Relaxed surfaces of GaLi2Pd (F-43m)

Miller indices refer to the conventional cell with roughly a = 6.0 Å. A slab's termination, or an adsorbate's site, needn't be the most stable one. Unless it was free, the lattice is the bulk crystal's, which may come from another functional.

A (111) slab (4 Ga, 8 Li and 4 Pd atoms), relaxed in r2SCAN with the first 6 atoms held:
16
Lattice="4.2746 0 0 -2.1373 3.702 0 0 0 27.3684" pbc="T T F"
Pd 0 0 11.503
Ga 0 2.468 12.375
Li 2.137 1.234 13.248
Li 0 0 14.12
Pd 0 2.468 14.993
Ga 2.137 1.234 15.866
Li 0 2.468 7.089
Pd 2.137 1.234 8.276
Ga 0 0 8.789
Li 0 2.468 9.752
Li 2.137 1.234 10.73
Li 0 0 16.601
Li 0 2.468 17.572
Pd 2.137 1.234 18.542
Ga 0 0 19.141
Li 0 2.468 20.251

A (110) slab (7 Ga, 14 Li and 7 Pd atoms), relaxed in r2SCAN:
28
Lattice="4.2746 0 0 0 6.0453 0 0 0 27.1039" pbc="T T F"
Li 0 2.86 6.87
Li 2.137 4.634 7.104
Ga 0 0.114 7.196
Pd 2.137 1.4 7.396
Pd 0 4.506 9.143
Li 0 1.58 9.326
Ga 2.137 3.062 9.279
Li 2.137 6.012 9.407
Pd 2.137 1.529 11.439
Li 0 3.061 11.398
Li 2.137 4.516 11.433
Ga 0 6.021 11.39
Li 0 1.503 13.552
Ga 2.137 3.036 13.552
Pd 0 4.534 13.552
Li 2.137 6.038 13.552
Pd 2.137 1.529 15.665
Li 0 3.061 15.706
Li 2.137 4.516 15.671
Ga 0 6.021 15.714
Li 2.137 6.012 17.697
Li 0 1.58 17.778
Ga 2.137 3.062 17.824
Pd 0 4.506 17.961
Pd 2.137 1.4 19.708
Ga 0 0.114 19.907
Li 2.137 4.634 20
Li 0 2.86 20.234

A (331) slab (8 Ga, 16 Li and 8 Pd atoms), relaxed in r2SCAN with the first 12 atoms held:
32
Lattice="4.2746 0 0 2.1373 9.3164 0 0 0 25.0283" pbc="T T F"
Ga 4.275 6.865 10.607
Li 2.137 5.394 10.954
Li 4.275 3.923 11.301
Pd 2.137 2.452 11.647
Ga 4.275 0.981 11.994
Li 4.275 8.826 12.341
Li 2.137 7.355 12.688
Pd 4.275 5.884 13.034
Ga 2.137 4.413 13.381
Li 4.275 2.942 13.728
Li 2.137 1.471 14.074
Pd 0 0 14.421
Li 4.28 3.046 7.059
Pd 2.142 1.389 7.754
Ga 4.279 0.117 7.873
Li 4.279 7.885 8.11
Li 2.142 6.162 8.268
Ga 2.14 3.489 9.111
Pd 4.278 4.874 9.057
Li 4.277 2.037 9.599
Li 2.139 0.46 10.017
Pd 2.139 8.263 10.171
Ga 4.275 7.888 14.77
Li 2.138 6.422 15.014
Li 4.275 4.812 15.363
Pd 2.138 3.367 15.899
Ga 4.274 1.966 16.047
Li 2.137 0.601 16.637
Pd 4.274 6.656 16.97
Li 2.137 8.226 17.032
Ga 2.137 5.427 17.394
Li 4.274 3.813 17.942

A (100) slab (5 Ga, 10 Li and 5 Pd atoms), relaxed in r2SCAN with the first 8 atoms held:
20
Lattice="4.2746 0 0 0 4.2746 0 0 0 27.8818" pbc="T T F"
Pd 2.137 0 11.674
Li 0 2.137 11.674
Ga 0 0 13.185
Li 2.137 2.137 13.185
Li 2.137 0 14.697
Pd 0 2.137 14.697
Li 0 0 16.208
Ga 2.137 2.137 16.208
Li 2.137 2.137 6.847
Ga 0 0 7.296
Pd 0 2.137 8.595
Li 2.137 0 8.714
Ga 2.137 2.137 10.14
Li 0 0 10.212
Pd 2.137 0 17.697
Li 0 2.137 17.726
Ga 0 0 19.247
Li 2.137 2.137 19.235
Pd 0 2.137 20.531
Li 2.137 0 21.103
